Relaxed crystal structures

MgSc2Se4 (R3m), relaxed in r2SCAN+rVV10:
{"group": "R3m", "cell": {"a": 7.894, "c": 19.306}, "sites": [["Mg", "3a", 0, 0, 0], ["Sc", "9b", 0.4963, 0.5037, 0.5043], ["Sc", "3a", 0, 0, 0.3814], ["Mg", "3a", 0, 0, 0.6248], ["Se", "3a", 0, 0, 0.2471], ["Se", "3a", 0, 0, 0.759], ["Se", "9b", 0.1557, 0.8443, 0.0893], ["Se", "9b", 0.8429, 0.1571, 0.9163]]}

Sr2HfSe4 (Pbca), relaxed in r2SCAN+rVV10:
{"group": "Pbca", "cell": {"a": 7.025, "b": 7.473, "c": 15.526}, "sites": [["Sr", "8c", -0.0014, 0.0816, 0.3527], ["Hf", "4a", 0, 0, 0], ["Se", "8c", 0.1925, 0.3021, 0.0308], ["Se", "8c", 0.9213, 0.9841, 0.1666]]}

Ba2HfSe4 (Cmce), relaxed in r2SCAN+rVV10:
{"group": "Cmce", "cell": {"a": 16.966, "b": 7.126, "c": 7.129}, "sites": [["Ba", "8d", 0.3505, 0, 0], ["Hf", "4a", 0, 0, 0], ["Se", "8d", 0.1607, 0, 0], ["Se", "8f", 0, 0.1969, 0.3032]]}
